Relaxed structures from a DFT study of these cases:
- off-center Ni on Zr's site in Al3Zr (I4/mmm)
- Ni on Al's site in Al3Zr (I4/mmm)

They can include metastable forms and reference structures, such as a clean host or a free molecule. Learned potentials proposed many of the starting structures, and made any amorphous part.

A periodic cell (Al150NiZr49), relaxed in r2SCAN:
200
Lattice="10.0055 -10.0055 -8.6106 10.0055 10.0055 8.6106 -10.0055 -10.0055 8.6106" pbc="T T T"
Al 8.004 -7.999 -6.448
Al 5.995 -12.007 -4.322
Al 8.004 -9.997 -4.322
Al 6.001 -8 -4.309
Al 10.007 -8 -4.309
Al 8.004 -6.003 -4.303
Al 12.011 -5.998 -4.304
Al 6.014 -10.016 -2.165
Al 6.004 -6.004 -2.16
Al 10.005 -6.004 -2.16
Zr 3.997 -12.007 -2.062
Zr 8.004 -8 -2.062
Zr 4.014 -8.016 -2.034
Zr 4.003 -4.005 -2.041
Zr 8.004 -4.001 -2.046
Zr 12.006 -4.005 -2.041
Al 0.006 -18.004 0.002
Al 2.012 -16 0.005
Al 0.004 -14.006 -0.002
Al 4.031 -13.986 0.002
Al 2.009 -12.007 -0.006
Al 6.067 -12.007 0.009
Al 8.004 -10.069 0.009
Al 0.004 -10.007 -0.002
Al 4.031 -10.027 0.002
Al 2.012 -8.013 0.005
Al 6.025 -8.033 0.002
Al 9.983 -8.033 0.002
Al 0.006 -6.009 0.002
Al 4.011 -6.014 0.005
Al 8.004 -6.011 -0.006
Al 11.998 -6.014 0.005
Al 2.007 -4.008 0.002
Al 6.005 -4.006 -0.002
Al 10.004 -4.006 -0.002
Al 14.002 -4.008 0.002
Al 0.004 -2.001 0.003
Al 4.005 -2.001 0.001
Al 8.004 -2.001 0
Al 12.004 -2.001 0.001
Al 16.005 -2.001 0.003
Al 18.01 0.004 0.003
Zr 0.004 -16.004 2.045
Zr 0.007 -12.007 2.042
Zr 4.002 -12.007 2.043
Zr 0.004 -8.01 2.045
Zr 4.028 -8.03 2.045
Zr 8.004 -8.004 2.043
Zr 0.005 -4.007 2.037
Zr 4.007 -4.006 2.045
Zr 8.004 -4.009 2.042
Zr 12.001 -4.006 2.045
Zr 0.005 0.005 2.037
Zr 4.007 0.004 2.045
Zr 8.004 0.007 2.042
Zr 12.001 0.004 2.045
Zr 16.004 0.005 2.037
Al 6.131 -10.133 2.132
Al -2.001 -14.004 2.163
Al 2.013 -14.005 2.165
Al -2.001 -10.009 2.163
Al 2.013 -10.008 2.165
Al -2.001 -6.008 2.162
Al 2.014 -6.016 2.164
Al 6.006 -6.015 2.165
Al 10.003 -6.015 2.165
Al -2.001 -2.001 2.156
Al 2.006 -2.001 2.162
Al 6.007 -2.001 2.163
Al 10.002 -2.001 2.163
Al 14.003 -2.001 2.162
Al 2.014 2.014 2.164
Al 6.006 2.013 2.165
Al 10.003 2.013 2.165
Al 13.995 2.014 2.164
Al -4.005 -14.007 4.307
Al 0.003 -14.007 4.307
Al 4.022 -14.001 4.296
Al -2.001 -12.007 4.305
Al 2.008 -12.007 4.31
Al 6.011 -12.007 4.323
Al -4.005 -10.006 4.307
Al 0.003 -10.006 4.307
Al 4.022 -10.012 4.296
Al 8.004 -10.014 4.323
Al -2.001 -8.005 4.307
Al 2.006 -8.009 4.307
Al 6.009 -8.024 4.296
Al 9.999 -8.024 4.296
Al -4.004 -6.008 4.302
Al 0.002 -6.008 4.302
Al 4.007 -6.008 4.307
Al 8.004 -6.011 4.31
Al 12.002 -6.008 4.307
Al -2.001 -4.011 4.289
Al 2.006 -4.004 4.302
Al 6.004 -4.005 4.307
Al 10.005 -4.005 4.307
Al 14.003 -4.004 4.302
Al 0.008 -2.001 4.289
Al 4.003 -2.001 4.307
Al 8.004 -2.001 4.305
Al 12.006 -2.001 4.307
Al 2.006 0.002 4.302
Al 6.004 0.003 4.307
Al 10.005 0.003 4.307
Al 14.003 0.002 4.302
Al 4.007 2.006 4.307
Al 8.004 2.008 4.31
Al 12.002 2.006 4.307
Al 6.009 4.022 4.296
Al 9.999 4.022 4.296
Al 14.003 4.007 4.307
Al -4.004 -12.007 6.448
Al 0.002 -12.007 6.448
Al 4 -12.007 6.449
Al 8.004 -8.002 6.449
Al -3.992 -3.992 6.446
Al -0.011 -3.992 6.446
Al 8.004 -4.004 6.448
Al -0.011 -0.011 6.446
Al 8.004 0.002 6.448
Al 8.004 4 6.449
Al -4.001 -8.004 6.45
Al -0.001 -8.004 6.45
Al 3.999 -8.002 6.454
Zr -2.001 -6.008 6.548
Al 4.002 -4.001 6.45
Al 12.007 -4.001 6.45
Zr -2.001 -2.001 6.52
Zr 2.006 -2.001 6.548
Al 4.002 -0.001 6.45
Al 12.007 -0.001 6.45
Al 3.999 3.999 6.454
Al 12.009 3.999 6.454
Zr -6.003 -10.002 6.569
Zr -2.001 -10.006 6.565
Zr 2.001 -10.002 6.569
Zr 6.002 -10.005 6.569
Zr -5.991 -5.991 6.576
Zr 1.989 -5.991 6.576
Zr 6 -6.003 6.569
Zr 10.009 -6.003 6.569
Zr 6.004 -2.001 6.565
Zr 10.004 -2.001 6.565
Zr 1.989 1.989 6.576
Zr 6 2.001 6.569
Zr 10.009 2.001 6.569
Zr 6.002 6.002 6.569
Zr 10.006 6.002 6.569
Al -7.998 -9.999 8.613
Al -4.001 -10.002 8.609
Al -0.001 -10.002 8.609
Al 3.996 -9.999 8.613
Al -5.995 -7.993 8.616
Al -2.001 -7.997 8.604
Al 1.993 -7.993 8.616
Al 5.997 -7.998 8.613
Al -3.98 -5.974 8.612
Al -0.022 -5.974 8.612
Al 3.991 -5.995 8.616
Al 8.004 -6.001 8.612
Al 1.972 -3.98 8.612
Al 6 -4.001 8.609
Al -2.001 -3.939 8.62
Al -0.063 -2.001 8.62
Al 3.995 -2.001 8.604
Al 8.004 -2.001 8.61
Al 1.972 -0.022 8.612
Al 6 -0.001 8.609
Al 3.991 1.993 8.616
Al 8.004 1.998 8.612
Al 5.997 3.996 8.613
Al 8.004 5.999 8.613
Zr 5.999 5.999 10.648
Zr -5.977 -5.977 10.655
Zr -2.001 -6.003 10.653
Zr 1.975 -5.977 10.655
Zr 6 -5.998 10.655
Al -3.875 -3.875 10.742
Al -0.127 -3.875 10.742
Zr 2.001 -2.001 10.653
Zr 5.996 -2.001 10.652
Al -0.127 -0.127 10.742
Zr 1.975 1.975 10.655
Zr 6 1.996 10.655
Al 3.99 -3.999 10.776
Al 3.99 -0.003 10.776
Al 3.989 3.989 10.774
Ni -2.001 -2.001 11.405
Al -2.001 -3.994 12.934
Al 1.981 -3.996 12.906
Al -0.008 -2.001 12.934
Al 3.995 -2.001 12.92
Al 1.981 -0.006 12.906
Al 3.997 1.996 12.917
Al -2.001 -2.001 15.076
Al 2.004 -2.001 15.06
Al 2.004 2.004 15.064
Zr 0.001 0.001 15.18

A periodic cell (Al149NiZr50), relaxed in r2SCAN:
200
Lattice="10.0055 -10.0055 -8.6106 10.0055 10.0055 8.6106 -10.0055 -10.0055 8.6106" pbc="T T T"
Al 8.004 -11.934 -6.572
Al 8.004 -8.077 -6.572
Al 6.012 -12.002 -4.313
Al 8.004 -10.005 -4.319
Al 6.012 -8.009 -4.313
Al 9.997 -8.009 -4.313
Al 8.004 -6.022 -4.318
Al 12.005 -6.006 -4.305
Al 6.003 -10.005 -2.171
Al 6.002 -6.004 -2.168
Al 10.007 -6.004 -2.168
Zr 3.997 -12.01 -2.039
Zr 3.997 -8.001 -2.039
Zr 8.004 -8.002 -2.039
Zr 3.998 -4 -2.041
Zr 8.004 -4.002 -2.043
Zr 12.01 -4 -2.041
Zr 16.017 -3.987 -2.039
Al 1.983 -16.038 0
Al 0.002 -14.016 0
Al 3.994 -14.014 0
Al 1.998 -12.006 0
Al 6.001 -12.009 0
Al 4.002 -10.005 0
Al 8.004 -10.005 0
Al 1.998 -8.005 0
Al 6.001 -8.002 0
Al 10.008 -8.002 0
Al 0.002 -5.995 0
Al 3.994 -5.997 0
Al 8.004 -6.002 0
Al 12.015 -5.997 0
Al 1.983 -3.973 0
Al 6.002 -4.002 0
Al 10.007 -4.002 0
Al 14.026 -3.973 0
Al 4.008 -1.996 0
Al 8.004 -2.001 0
Al 12.001 -1.996 0
Al 16.116 -1.912 0
Al 1.985 0 0
Al 6.005 0 0
Al 10.004 0 0
Al 14.023 0 0
Ni 18.01 0 0
Zr -0.008 -16.024 2.039
Zr -0.002 -12.009 2.043
Zr 3.997 -12.01 2.039
Zr -0.002 -8.002 2.043
Zr 3.997 -8.001 2.039
Zr 8.004 -8.002 2.039
Zr -0.008 -3.987 2.039
Zr 3.998 -4 2.041
Zr 8.004 -4.002 2.043
Zr 12.01 -4 2.041
Zr 16.017 -3.987 2.039
Zr 4.003 0 2.044
Zr 8.004 0 2.046
Zr 12.006 0 2.044
Zr 0.026 0 2.075
Zr 15.983 0 2.075
Al -2.001 -14.015 2.166
Al 1.995 -14.015 2.16
Al -2.001 -10.005 2.162
Al 2 -10.005 2.167
Al 6.003 -10.005 2.171
Al -2.001 -5.996 2.166
Al 1.995 -5.996 2.16
Al 6.002 -6.004 2.168
Al 10.007 -6.004 2.168
Al 1.997 -1.997 2.156
Al 6.003 -2.002 2.163
Al 10.006 -2.002 2.163
Al 14.011 -1.997 2.156
Al 1.997 1.997 2.156
Al 6.003 2.002 2.163
Al 10.006 2.002 2.163
Al 14.011 1.997 2.156
Al -4 -14.013 4.304
Al -0.002 -14.013 4.304
Al 4.004 -14.005 4.305
Al -2.001 -12.008 4.304
Al 2 -12.008 4.303
Al 6.012 -12.002 4.313
Al -4.002 -10.005 4.304
Al 0 -10.005 4.304
Al 4.002 -10.005 4.305
Al 8.004 -10.005 4.319
Al -2.001 -8.002 4.304
Al 2 -8.003 4.303
Al 6.012 -8.009 4.313
Al 9.997 -8.009 4.313
Al -4 -5.998 4.304
Al -0.002 -5.998 4.304
Al 4.004 -6.006 4.305
Al 8.004 -6.022 4.318
Al 12.005 -6.006 4.305
Al -2.001 -3.983 4.293
Al 2 -3.999 4.305
Al 6.006 -4.008 4.307
Al 10.003 -4.008 4.307
Al 14.009 -3.999 4.305
Al -0.009 -1.996 4.298
Al 4.003 -2.003 4.307
Al 8.004 -2.003 4.307
Al 12.006 -2.003 4.307
Al 2.001 0 4.306
Al 6.003 0 4.306
Al 10.006 0 4.306
Al 14.008 0 4.306
Al 4.003 2.003 4.307
Al 8.004 2.003 4.307
Al 12.006 2.003 4.307
Al 6.006 4.008 4.307
Al 10.003 4.008 4.307
Al 14.009 3.999 4.305
Al -4.002 -12.007 6.448
Al 0 -12.007 6.448
Al -4.002 -8.004 6.448
Al 0 -8.004 6.448
Al -4.003 -4.001 6.442
Al 0.001 -4.001 6.442
Al 8.004 -4.01 6.445
Al 0 0 6.44
Al 4.003 0 6.443
Al 8.004 0 6.449
Al 12.005 0 6.443
Al 8.004 4.01 6.445
Al 4.006 -12.002 6.455
Zr 5.978 -10.005 6.535
Al 4.006 -8.009 6.455
Al 4.009 -4.009 6.451
Al 12 -4.009 6.451
Al 4.009 4.009 6.451
Al 12 4.009 6.451
Al 8.004 -11.934 6.572
Zr -6.002 -10.005 6.567
Zr -2.001 -10.005 6.565
Zr 2 -10.005 6.567
Al 8.004 -8.077 6.572
Zr -6.007 -6.006 6.569
Zr -2.001 -6.003 6.567
Zr 2.005 -6.006 6.569
Zr 6.011 -6.018 6.571
Zr 9.997 -6.018 6.571
Zr -2.001 -2.003 6.571
Zr 2.006 -2.004 6.572
Zr 6.005 -2.003 6.568
Zr 10.004 -2.003 6.568
Zr 2.006 2.004 6.572
Zr 6.005 2.003 6.568
Zr 10.004 2.003 6.568
Zr 9.997 6.018 6.571
Al 6.11 -8.093 8.611
Al 9.899 -8.093 8.611
Al -5.997 -8.009 8.611
Al -2.001 -8.004 8.611
Al 1.995 -8.009 8.611
Al -4.004 -6.004 8.611
Al 0.001 -6.004 8.611
Al 4.021 -6.033 8.611
Al 8.004 -5.988 8.611
Al -2.001 -4.003 8.611
Al 2.009 -4.008 8.611
Al 6.001 -4.011 8.611
Al 0.003 -2.003 8.611
Al 4.006 -2.001 8.611
Al 8.004 -2.008 8.611
Al 2.002 0 8.611
Al 6.007 0 8.611
Al 10.002 0 8.611
Al 4.006 2.001 8.611
Al 8.004 2.008 8.611
Al 6.001 4.011 8.611
Al 8.004 5.988 8.611
Al 9.899 8.093 8.611
Zr 6.011 -6.018 10.65
Zr -2.001 -2.003 10.65
Zr 2.006 -2.004 10.649
Zr 2.006 2.004 10.649
Zr -6.007 -6.006 10.652
Zr -2.001 -6.003 10.654
Zr 2.005 -6.006 10.652
Zr 6.005 -2.003 10.654
Zr 6.005 2.003 10.654
Al -4.003 -4.001 10.779
Al 0.001 -4.001 10.779
Al 4.009 -4.009 10.77
Al 0 0 10.781
Al 4.003 0 10.778
Al 4.009 4.009 10.77
Al -2.001 -3.983 12.928
Al 2 -3.999 12.916
Al -0.009 -1.996 12.924
Al 4.003 -2.003 12.914
Al 2.001 0 12.915
Al 4.003 2.003 12.914
Al 1.997 -1.997 15.065
Zr 0.026 0 15.146
Al 1.997 1.997 15.065

A periodic cell (Al149NiZr50), relaxed in r2SCAN:
200
Lattice="10.0055 -10.0055 -8.6106 10.0055 10.0055 8.6106 -10.0055 -10.0055 8.6106" pbc="T T T"
Al 8.005 -8.004 -6.452
Al 6.004 -12.007 -4.307
Al 8.003 -10.004 -4.305
Al 5.998 -7.999 -4.305
Al 10.005 -8.005 -4.303
Al 8.004 -6.004 -4.304
Al 12.007 -6.004 -4.304
Al 6.003 -10.006 -2.158
Al 6 -6.001 -2.163
Al 10.005 -6.005 -2.155
Zr 4.002 -12.007 -2.045
Zr 4.001 -8.003 -2.046
Zr 8.005 -8.007 -2.038
Zr 3.996 -3.993 -2.047
Zr 8.006 -4.003 -2.044
Zr 12.005 -4.003 -2.044
Zr 16.015 -3.993 -2.047
Al 0 -18.003 0.001
Al 2.002 -16.006 0
Al 0 -14.007 0.001
Al 4 -14.009 0
Al 2 -12.007 -0.001
Al 5.996 -12.007 -0.001
Al 0 -10.007 0.001
Al 4 -10.004 0
Al 8.007 -10.008 0.013
Al 2.002 -8.007 0
Al 6.004 -8.003 0.003
Al 10.005 -8.01 0.013
Al 0 -6.01 0.001
Al 4.004 -6.003 -0.003
Al 8.002 -6.004 0.003
Al 12.009 -6.004 0.003
Al 1.999 -3.999 -0.013
Al 6.002 -4.005 -0.003
Al 10.005 -4.003 0
Al 14.009 -4.005 -0.003
Al 3.996 -2.001 -0.013
Al 8.003 -2.001 0
Al 12.008 -2.001 0
Al 16.015 -2.001 -0.013
Al 10.005 0.001 0
Zr 0 -16.008 2.045
Zr 0 -12.007 2.045
Zr 3.999 -12.007 2.042
Zr 7.976 -12.007 2.034
Zr 0 -8.005 2.045
Zr 4.003 -8.006 2.046
Zr 8.014 -8.011 2.047
Zr 11.997 -8.011 2.047
Zr 0 -4 2.034
Zr 3.999 -4.001 2.038
Zr 8.004 -4.001 2.044
Zr 12.007 -4.001 2.044
Zr 0 -0.002 2.034
Zr 3.999 -0.001 2.038
Zr 8.004 -0.001 2.044
Zr 12.007 -0.001 2.044
Zr 16.012 -0.001 2.038
Al -2.001 -14.008 2.162
Al 2.001 -14.008 2.162
Al -2.001 -10.005 2.162
Al 2.001 -10.005 2.162
Al 6.007 -10.006 2.178
Al -2.001 -6.003 2.158
Al 2.001 -6.003 2.158
Al 6.006 -6.006 2.163
Al 10.005 -6.005 2.163
Al -1.998 -2.001 2.154
Al 1.998 -2.001 2.154
Al 6.001 -2.001 2.155
Al 10.005 -2.001 2.164
Al 14.01 -2.001 2.155
Al 2.001 2.001 2.158
Al 6.006 2.004 2.163
Al 10.005 2.003 2.163
Al 14.005 2.004 2.163
Al -4.001 -14.007 4.309
Al 0 -14.008 4.307
Al 4.001 -14.007 4.309
Al -2.001 -12.007 4.306
Al 2.001 -12.007 4.306
Al 5.991 -12.007 4.3
Al 8.075 -10.076 4.305
Al -4.001 -10.006 4.309
Al 0 -10.005 4.307
Al 4.001 -10.006 4.309
Al -2.002 -8.004 4.306
Al 2.002 -8.004 4.306
Al 6.023 -8.024 4.305
Al 10.005 -7.992 4.31
Al -4.007 -6.009 4.305
Al 0 -6.003 4.307
Al 4.007 -6.009 4.305
Al 8.005 -6.002 4.302
Al 12.006 -6.002 4.302
Al -2.002 -4.003 4.305
Al 2.002 -4.003 4.305
Al 6.003 -4.003 4.304
Al 10.005 -4.002 4.305
Al 14.008 -4.003 4.304
Al 0 -2.001 4.305
Al 4.002 -2.001 4.303
Al 8.004 -2.001 4.304
Al 12.007 -2.001 4.304
Al 2.002 0.001 4.305
Al 6.003 0 4.304
Al 10.005 0 4.305
Al 14.008 0 4.304
Al 4.007 2.006 4.305
Al 8.005 2 4.302
Al 12.006 2 4.302
Al 6.023 4.022 4.305
Al 10.005 3.99 4.31
Al 13.988 4.022 4.305
Al -4.004 -12.007 6.448
Al 0 -12.007 6.446
Al 4.004 -12.007 6.448
Al -4.005 -8.007 6.448
Al 4.005 -8.007 6.448
Al 8.005 -8.009 6.433
Al 8.004 -4.002 6.449
Al 12.007 -4.002 6.449
Al 8.004 0 6.449
Al 12.007 0 6.449
Al 4.005 4.004 6.448
Al 8.005 4.006 6.433
Al 12.006 4.006 6.433
Al 0 -8.002 6.455
Al -4.002 -4.002 6.452
Al 0 -3.999 6.457
Al 4.002 -4.002 6.452
Al 0 -0.003 6.457
Al 4.002 0 6.452
Zr -6.01 -10.015 6.563
Zr -2 -10.005 6.567
Zr 2 -10.005 6.567
Zr 6.01 -10.015 6.563
Zr 10.005 -9.977 6.577
Zr -6.005 -6.005 6.565
Zr -2 -6 6.572
Zr 2 -6 6.572
Zr 6.005 -6.005 6.565
Zr 10.005 -6 6.569
Zr -1.999 -2.001 6.577
Zr 1.999 -2.001 6.577
Zr 6.004 -2.001 6.565
Zr 10.005 -2.001 6.566
Zr 2 1.998 6.572
Zr 6.005 2.002 6.565
Zr 10.005 1.998 6.569
Zr 10.005 5.974 6.577
Al -8.007 -10.008 8.598
Al -4.003 -10.003 8.608
Al 4.003 -10.003 8.608
Al 8.007 -10.008 8.598
Al -6.002 -8.005 8.607
Al -2.004 -8.003 8.613
Al 2.004 -8.003 8.613
Al 6.002 -8.005 8.607
Al -4.002 -6.005 8.614
Al 0 -5.997 8.623
Al 4.002 -6.005 8.614
Al 8.003 -6.001 8.611
Al -1.998 -4 8.624
Al 1.998 -4 8.624
Al 6.006 -4.003 8.611
Al 0 -2.001 8.635
Al 4.009 -2.001 8.61
Al 8.005 -2.001 8.61
Al 1.998 -0.003 8.624
Al 6.006 0.001 8.611
Al 4.002 2.002 8.614
Al 8.003 1.999 8.611
Al 6.002 4.003 8.607
Al 8.007 6.006 8.598
Al 10.005 8.004 8.587
Zr 2.03 -2.001 10.645
Zr 6.006 6.004 10.649
Zr -6.002 -6.002 10.656
Zr -1.992 -5.997 10.658
Zr 1.992 -5.997 10.658
Zr 6.002 -6.002 10.656
Zr 6.007 -2.001 10.652
Zr 6.002 2 10.656
Al -3.998 -4.002 10.789
Al 3.998 -4.002 10.789
Al 3.998 0 10.789
Al 4 3.999 10.773
Al 0 -3.928 10.943
Al 0 -0.074 10.943
Al -1.931 -3.932 12.916
Al 1.931 -3.932 12.916
Ni 0 -2.001 12.916
Al 4.014 -2.001 12.911
Al 1.931 -0.07 12.916
Al 3.983 1.982 12.916
Al -1.927 -2.001 14.889
Al 1.927 -2.001 14.889
Al 2.001 1.997 15.043

A periodic cell (Al149NiZr50), relaxed in r2SCAN:
200
Lattice="10.0055 -10.0055 -8.6106 10.0055 10.0055 8.6106 -10.0055 -10.0055 8.6106" pbc="T T T"
Al 8.004 -8.012 -6.455
Al 6.002 -12.007 -4.301
Al 8.004 -10.004 -4.301
Al 6.003 -8.005 -4.306
Al 10.006 -8.005 -4.306
Al 8.004 -6.006 -4.308
Al 12.008 -6.002 -4.306
Al 6.004 -10.006 -2.159
Al 6.003 -6.004 -2.162
Al 10.006 -6.004 -2.162
Zr 4.002 -12.007 -2.04
Zr 4.002 -8.004 -2.042
Zr 8.004 -8.004 -2.04
Zr 4.003 -4.001 -2.045
Zr 8.004 -4.003 -2.046
Zr 12.006 -4.001 -2.045
Al 1.999 -16.01 0
Al 0 -14.008 -0.001
Al 4.002 -14.008 0.004
Al 2.001 -12.007 0.001
Al 6.002 -12.007 0.008
Al 0 -10.005 -0.001
Al 4.002 -10.005 0.004
Al 8.004 -10.004 0.008
Al 1.999 -8.004 0
Al 6.002 -8.004 0.004
Al 10.006 -8.004 0.004
Al 4.001 -6.001 0
Al 8.004 -6.003 0.001
Al 12.007 -6.001 0
Al 1.987 -3.992 -0.007
Al 6.003 -4.002 -0.001
Al 10.006 -4.002 -0.001
Al 14.022 -3.992 -0.007
Al 4.005 -2.001 -0.005
Al 8.004 -2.001 -0.003
Al 12.004 -2.001 -0.005
Al 16.068 -2.001 -0.029
Al 18.01 -0.059 -0.029
Al 1.987 -0.01 -0.007
Al 6.003 0 -0.001
Al 10.006 0 -0.001
Al 14.022 -0.01 -0.007
Zr -0.001 -16.012 2.041
Zr -0.001 -12.007 2.043
Zr 3.999 -12.007 2.044
Zr -0.001 -8.001 2.041
Zr 4.002 -8.004 2.044
Zr 8.004 -8.001 2.044
Zr 3.999 -4.001 2.041
Zr 8.004 -4.001 2.043
Zr 12.01 -4.001 2.041
Zr 3.999 -0.001 2.041
Zr 8.004 -0.001 2.043
Zr 12.01 -0.001 2.041
Zr -0.001 -4.001 2.051
Zr -0.001 -0.001 2.051
Zr 16.01 -0.001 2.051
Al -2.001 -14.009 2.159
Al 2 -14.009 2.166
Al -2.001 -10.004 2.159
Al 2 -10.004 2.166
Al 6.009 -10.011 2.192
Al -2.001 -5.995 2.155
Al 1.999 -6.001 2.158
Al 6.002 -6.003 2.166
Al 10.007 -6.003 2.166
Al -2.001 -2.001 2.187
Al 1.993 -2.001 2.155
Al 6.002 -2.001 2.159
Al 10.007 -2.001 2.159
Al 14.016 -2.001 2.155
Al 1.999 1.999 2.158
Al 6.002 2 2.166
Al 10.007 2 2.166
Al 14.009 1.999 2.158
Al -4.002 -14.009 4.304
Al 0 -14.009 4.304
Al 4.006 -14.001 4.31
Al -2.001 -12.007 4.304
Al 2.003 -12.007 4.306
Al -4.002 -10.005 4.304
Al 0 -10.005 4.304
Al 4.006 -10.012 4.31
Al -2.001 -8.002 4.303
Al 2.003 -8.006 4.305
Al 6.01 -8.008 4.31
Al 9.999 -8.008 4.31
Al -4.002 -6.003 4.305
Al 0 -6.003 4.305
Al 4.004 -6.005 4.305
Al 8.004 -6.005 4.306
Al 12.005 -6.005 4.305
Al -2.001 -4.004 4.31
Al 2 -4.002 4.305
Al 6.002 -4.002 4.304
Al 10.006 -4.002 4.304
Al 14.008 -4.002 4.305
Al 0.001 -2.001 4.31
Al 4 -2.001 4.303
Al 8.004 -2.001 4.304
Al 12.009 -2.001 4.303
Al 2 0 4.305
Al 6.002 0 4.304
Al 10.006 0 4.304
Al 14.008 0 4.305
Al 4.004 2.003 4.305
Al 8.004 2.003 4.306
Al 12.005 2.003 4.305
Al 6.01 4.006 4.31
Al 9.999 4.006 4.31
Al 14.006 4.004 4.305
Al 6.04 -12.007 4.36
Al 8.004 -10.042 4.36
Al -4.001 -12.007 6.445
Al -0.001 -12.007 6.445
Al -4.002 -8.004 6.449
Al 0 -8.004 6.449
Al 4.002 -4.002 6.449
Al 8.004 -4.001 6.445
Al 12.007 -4.002 6.449
Al 4.002 0 6.449
Al 8.004 -0.001 6.445
Al 12.007 0 6.449
Al 4.013 -12.007 6.452
Al 4.008 -8.01 6.455
Al 8.004 -8.015 6.452
Al -4.002 -4.002 6.452
Al 0 -4.002 6.452
Al 0 0 6.452
Al 4.008 4.008 6.455
Al 8.004 4.013 6.452
Al 12.001 4.008 6.455
Zr -6.002 -10.007 6.566
Zr -2.001 -10.005 6.565
Zr 2 -10.007 6.566
Zr 6.002 -10.004 6.564
Zr -6.004 -6.004 6.568
Zr -2.001 -6.003 6.571
Zr 2.001 -6.004 6.568
Zr 6.005 -6.002 6.566
Zr 10.004 -6.002 6.566
Zr -2.001 -2.001 6.577
Zr 2.001 -2.001 6.571
Zr 6.002 -2.001 6.565
Zr 10.006 -2.001 6.565
Zr 2.001 2.001 6.568
Zr 6.005 2 6.566
Zr 10.004 2 6.566
Zr 6.002 6.002 6.564
Zr 10.007 6.002 6.564
Ni 8.004 8.004 6.928
Al -6.004 -8.007 8.61
Al -2.001 -8.005 8.612
Al 2.002 -8.007 8.61
Al 6.013 -8.019 8.603
Al 9.995 -8.019 8.603
Al -4.003 -6.003 8.614
Al 0.001 -6.003 8.614
Al 4.004 -6.004 8.61
Al 8.004 -6 8.606
Al -2.001 -4.004 8.618
Al 2.001 -4.003 8.614
Al 6.004 -4.003 8.61
Al 0.001 -2.001 8.618
Al 4.003 -2.001 8.612
Al 8.004 -2.001 8.608
Al 2.001 0.001 8.614
Al 6.004 0 8.61
Al 4.004 2.002 8.61
Al 8.004 1.998 8.606
Al 6.013 4.017 8.603
Al 9.995 4.017 8.603
Al 8.004 6.063 8.582
Al 9.946 8.004 8.582
Zr -6.004 -6.004 10.655
Zr -2.001 -6.006 10.655
Zr 2.002 -6.004 10.655
Zr 6.005 -6.007 10.651
Zr -2.001 -2.001 10.66
Zr 2.004 -2.001 10.655
Zr 6.005 -2.001 10.654
Zr 2.002 2.002 10.655
Zr 6.005 2.005 10.651
Zr 6.005 6.005 10.661
Al -3.997 -3.997 10.803
Al -0.006 -3.997 10.803
Al 4.003 -4.004 10.777
Al -0.006 -0.006 10.803
Al 4.003 0.002 10.777
Al 4.004 4.004 10.769
Al 1.997 -3.996 12.921
Al 4 -2.001 12.917
Al 1.997 -0.006 12.921
Al 4 2 12.915
Al -2.001 -3.965 12.971
Al -0.037 -2.001 12.971
Al 1.99 -2.001 15.063
Al 1.995 1.995 15.066
Zr 0.001 0.001 15.174
